Relaxed crystal structures

CsPaO3 (Pm-3m), relaxed in PBEsol:
{"group": "Pm-3m", "cell": {"a": 4.402}, "sites": [["Cs", "1a", 0, 0, 0], ["Pa", "1b", 0.5, 0.5, 0.5], ["O", "3c", 0, 0.5, 0.5]]}

FrPaO3 (Pm-3m), relaxed in r2SCAN:
{"group": "Pm-3m", "cell": {"a": 4.459}, "sites": [["Fr", "1a", 0, 0, 0], ["Pa", "1b", 0.5, 0.5, 0.5], ["O", "3c", 0, 0.5, 0.5]]}
